Relaxed structures from a DFT study of these cases:
- B in place of one Cu atom in the top plane of the Cu(111) surface
- B in place of one Cu atom 2.1 Å below the Cu(111) surface
- B in place of one Cu atom 4.1 Å below the Cu(111) surface

They can include metastable forms, forms that only their symmetry keeps from distorting, and reference structures, such as a clean host or a free molecule. Many lattices were held, and may come from another functional. Learned potentials proposed many of the starting structures, and made any amorphous part.

A slab (1 B and 53 Cu atoms), relaxed in rev-vdW-DF2 with the first 18 atoms held:
54
Lattice="7.6515 0 0 -3.8258 6.6264 0 0 0 23.9" pbc="T T F"
Cu 0 0 5.5
Cu 2.55 0 5.5
Cu 5.101 0 5.5
Cu -1.275 2.209 5.5
Cu 1.275 2.209 5.5
Cu 3.826 2.209 5.5
Cu -2.55 4.418 5.5
Cu 0 4.418 5.5
Cu 2.55 4.418 5.5
Cu 0 1.472 7.583
Cu 2.551 1.472 7.583
Cu 5.101 1.472 7.583
Cu -1.275 3.681 7.583
Cu 1.275 3.681 7.583
Cu 3.826 3.681 7.583
Cu -2.551 5.89 7.583
Cu 0 5.89 7.583
Cu 2.55 5.89 7.583
Cu 1.279 0.728 9.67
Cu 3.822 0.733 9.672
Cu 6.375 0.737 9.672
Cu -0.003 2.939 9.666
Cu 2.549 2.941 9.659
Cu 5.099 2.944 9.665
Cu -1.275 5.156 9.668
Cu 1.269 5.157 9.659
Cu 3.828 5.156 9.661
Cu 1.277 2.188 11.729
Cu 3.82 2.205 11.739
Cu 6.371 2.209 11.75
Cu -2.55 4.423 11.737
Cu -0.004 4.419 11.741
Cu 2.554 4.42 11.711
Cu 0 0.001 11.753
Cu -1.257 6.609 11.786
Cu 1.266 6.623 11.758
Cu 1.297 3.655 13.747
Cu -0.02 1.493 13.842
Cu 2.556 1.451 13.841
Cu 5.077 1.483 13.826
Cu -1.298 3.699 13.819
Cu 3.834 3.686 13.8
Cu -2.556 5.9 13.85
Cu 2.536 5.887 13.818
Cu 0.074 5.826 13.989
B 1.585 4.865 15.47
Cu 6.312 0.738 15.865
Cu 1.216 0.8 15.891
Cu 3.782 0.784 15.919
Cu 2.537 2.999 15.895
Cu 5.11 2.973 15.881
Cu 0.071 3.183 15.854
Cu -1.384 5.219 15.928
Cu 3.697 5.18 15.906

A slab (1 B and 53 Cu atoms), relaxed in rev-vdW-DF2 with the first 18 atoms held:
54
Lattice="7.6515 0 0 -3.8258 6.6264 0 0 0 23.9" pbc="T T F"
Cu 0 0 5.5
Cu 2.55 0 5.5
Cu 5.101 0 5.5
Cu -1.275 2.209 5.5
Cu 1.275 2.209 5.5
Cu 3.826 2.209 5.5
Cu -2.55 4.418 5.5
Cu 0 4.418 5.5
Cu 2.55 4.418 5.5
Cu 0 1.472 7.583
Cu 2.551 1.472 7.583
Cu 5.101 1.472 7.583
Cu -1.275 3.681 7.583
Cu 1.275 3.681 7.583
Cu 3.826 3.681 7.583
Cu -2.551 5.89 7.583
Cu 0 5.89 7.583
Cu 2.55 5.89 7.583
Cu -1.274 5.152 9.638
Cu 1.273 0.74 9.669
Cu 3.833 0.734 9.675
Cu 6.353 0.72 9.687
Cu 0.002 2.938 9.668
Cu 2.552 2.944 9.669
Cu 5.107 2.937 9.651
Cu 1.278 5.158 9.675
Cu 3.825 5.159 9.651
Cu 7.629 0.012 11.735
Cu 3.847 2.216 11.737
Cu 6.378 2.175 11.735
Cu -0.003 4.409 11.715
Cu 2.57 4.429 11.737
Cu 5.091 4.407 11.688
Cu -1.281 6.623 11.715
Cu 1.307 2.225 11.77
Cu 1.195 6.576 11.901
B -0.318 5.704 13.426
Cu -1.243 3.695 13.745
Cu -2.521 5.903 13.745
Cu 2.701 1.348 13.826
Cu 0.102 1.527 13.842
Cu 3.838 3.685 13.801
Cu 1.248 3.87 13.826
Cu 5.187 1.497 13.863
Cu 2.617 5.95 13.863
Cu -0.949 5.338 15.511
Cu 2.653 2.998 15.818
Cu 5.245 3.06 15.85
Cu 1.415 0.799 15.884
Cu 4.008 0.849 15.943
Cu 6.524 0.82 15.909
Cu 0.128 3.03 15.883
Cu 1.469 5.247 15.944
Cu 3.999 5.217 15.85

A slab (1 B and 53 Cu atoms), relaxed in rev-vdW-DF2 with the first 18 atoms held:
54
Lattice="7.6515 0 0 -3.8258 6.6264 0 0 0 23.9" pbc="T T F"
Cu 0 0 5.5
Cu 2.55 0 5.5
Cu 5.101 0 5.5
Cu -1.275 2.209 5.5
Cu 1.275 2.209 5.5
Cu 3.826 2.209 5.5
Cu -2.55 4.418 5.5
Cu 0 4.418 5.5
Cu 2.55 4.418 5.5
Cu 0 1.472 7.583
Cu 2.551 1.472 7.583
Cu 5.101 1.472 7.583
Cu -1.275 3.681 7.583
Cu 1.275 3.681 7.583
Cu 3.826 3.681 7.583
Cu -2.551 5.89 7.583
Cu 0 5.89 7.583
Cu 2.55 5.89 7.583
Cu 1.268 0.734 9.666
Cu 3.826 0.734 9.656
Cu 6.383 0.734 9.666
Cu 2.547 2.942 9.653
Cu 5.104 2.942 9.653
Cu 0 2.962 9.686
Cu 3.825 5.15 9.659
Cu -1.268 5.15 9.678
Cu 1.268 5.15 9.678
Cu 2.558 0.006 11.731
Cu 5.093 0.006 11.731
Cu -1.264 2.205 11.731
Cu 1.263 2.206 11.731
Cu 3.826 2.208 11.714
Cu 2.548 4.403 11.726
Cu 5.102 4.403 11.726
Cu -0.001 4.485 11.847
Cu 3.826 6.594 11.761
Cu 0 1.386 13.821
Cu 2.54 1.453 13.761
Cu 5.111 1.452 13.761
Cu -1.251 3.64 13.828
Cu 1.25 3.642 13.828
Cu 3.826 3.658 13.8
Cu -2.434 5.84 13.814
Cu 2.438 5.84 13.813
B -0.003 5.402 14.224
Cu 3.825 0.494 15.604
Cu 3.826 5.066 15.845
Cu 1.273 0.645 15.872
Cu 6.378 0.645 15.872
Cu 0 2.815 15.917
Cu 2.574 2.822 15.851
Cu 5.077 2.822 15.851
Cu -1.287 5.025 15.904
Cu 1.286 5.026 15.902

A slab (1 B and 53 Cu atoms), relaxed in rev-vdW-DF2 with the first 18 atoms held:
54
Lattice="7.6515 0 0 -3.8258 6.6264 0 0 0 23.9" pbc="T T F"
Cu 0 0 5.5
Cu 2.55 0 5.5
Cu 5.101 0 5.5
Cu -1.275 2.209 5.5
Cu 1.275 2.209 5.5
Cu 3.826 2.209 5.5
Cu -2.55 4.418 5.5
Cu 0 4.418 5.5
Cu 2.55 4.418 5.5
Cu 0 1.472 7.583
Cu 2.551 1.472 7.583
Cu 5.101 1.472 7.583
Cu -1.275 3.681 7.583
Cu 1.275 3.681 7.583
Cu 3.826 3.681 7.583
Cu -2.551 5.89 7.583
Cu 0 5.89 7.583
Cu 2.55 5.89 7.583
Cu 3.826 0.74 9.642
Cu 2.555 2.938 9.639
Cu 5.095 2.938 9.639
Cu 1.272 0.734 9.654
Cu 6.379 0.733 9.654
Cu -0.001 2.994 9.721
Cu -1.248 5.146 9.685
Cu 1.25 5.145 9.684
Cu 3.827 5.14 9.664
Cu -1.256 2.21 11.716
Cu 1.251 2.216 11.715
Cu 3.824 2.2 11.71
Cu -2.481 4.401 11.711
Cu 2.488 4.401 11.71
Cu -1.267 6.602 11.701
Cu 1.264 6.6 11.701
Cu 3.826 6.591 11.719
B -0.016 4.122 11.843
Cu -1.253 3.653 13.731
Cu 1.248 3.656 13.727
Cu -0.003 5.8 13.68
Cu -0.002 1.421 13.809
Cu 2.549 1.43 13.772
Cu 5.097 1.428 13.772
Cu 3.824 3.659 13.767
Cu -2.557 5.863 13.794
Cu 2.553 5.863 13.793
Cu 1.28 0.701 15.847
Cu 3.823 0.677 15.788
Cu 6.367 0.701 15.847
Cu -0.002 2.912 15.822
Cu 2.54 2.912 15.796
Cu 5.106 2.912 15.798
Cu -1.272 5.113 15.805
Cu 1.267 5.114 15.803
Cu 3.823 5.115 15.838

A slab (1 B and 53 Cu atoms), relaxed in rev-vdW-DF2 with the first 18 atoms held:
54
Lattice="7.6515 0 0 -3.8258 6.6264 0 0 0 23.9" pbc="T T F"
Cu 0 0 5.5
Cu 2.55 0 5.5
Cu 5.101 0 5.5
Cu -1.275 2.209 5.5
Cu 1.275 2.209 5.5
Cu 3.826 2.209 5.5
Cu -2.55 4.418 5.5
Cu 0 4.418 5.5
Cu 2.55 4.418 5.5
Cu 0 1.472 7.583
Cu 2.551 1.472 7.583
Cu 5.101 1.472 7.583
Cu -1.275 3.681 7.583
Cu 1.275 3.681 7.583
Cu 3.826 3.681 7.583
Cu -2.551 5.89 7.583
Cu 0 5.89 7.583
Cu 2.55 5.89 7.583
Cu 3.827 0.752 9.636
Cu 2.555 2.94 9.642
Cu 5.098 2.94 9.642
Cu 1.274 0.741 9.654
Cu 6.378 0.739 9.654
Cu 0 2.987 9.713
Cu -1.245 5.14 9.694
Cu 1.246 5.137 9.698
Cu 3.827 5.15 9.659
B -0.016 4.654 11.629
Cu -1.26 2.218 11.712
Cu 1.265 2.222 11.712
Cu 3.83 2.22 11.711
Cu -2.488 4.418 11.71
Cu 2.505 4.418 11.711
Cu -3.823 6.621 11.719
Cu -1.254 6.599 11.708
Cu 1.257 6.593 11.708
Cu -1.239 3.687 13.716
Cu 1.253 3.688 13.719
Cu 0.004 5.843 13.703
Cu 0.005 1.46 13.794
Cu 2.55 1.469 13.771
Cu 5.11 1.468 13.77
Cu 3.832 3.69 13.766
Cu -2.553 5.891 13.8
Cu 2.562 5.89 13.799
Cu 1.283 0.735 15.843
Cu 3.83 0.714 15.789
Cu 6.377 0.734 15.843
Cu 0.005 2.944 15.808
Cu 2.548 2.946 15.796
Cu 5.114 2.946 15.795
Cu -1.265 5.145 15.804
Cu 1.273 5.145 15.804
Cu 3.83 5.145 15.844
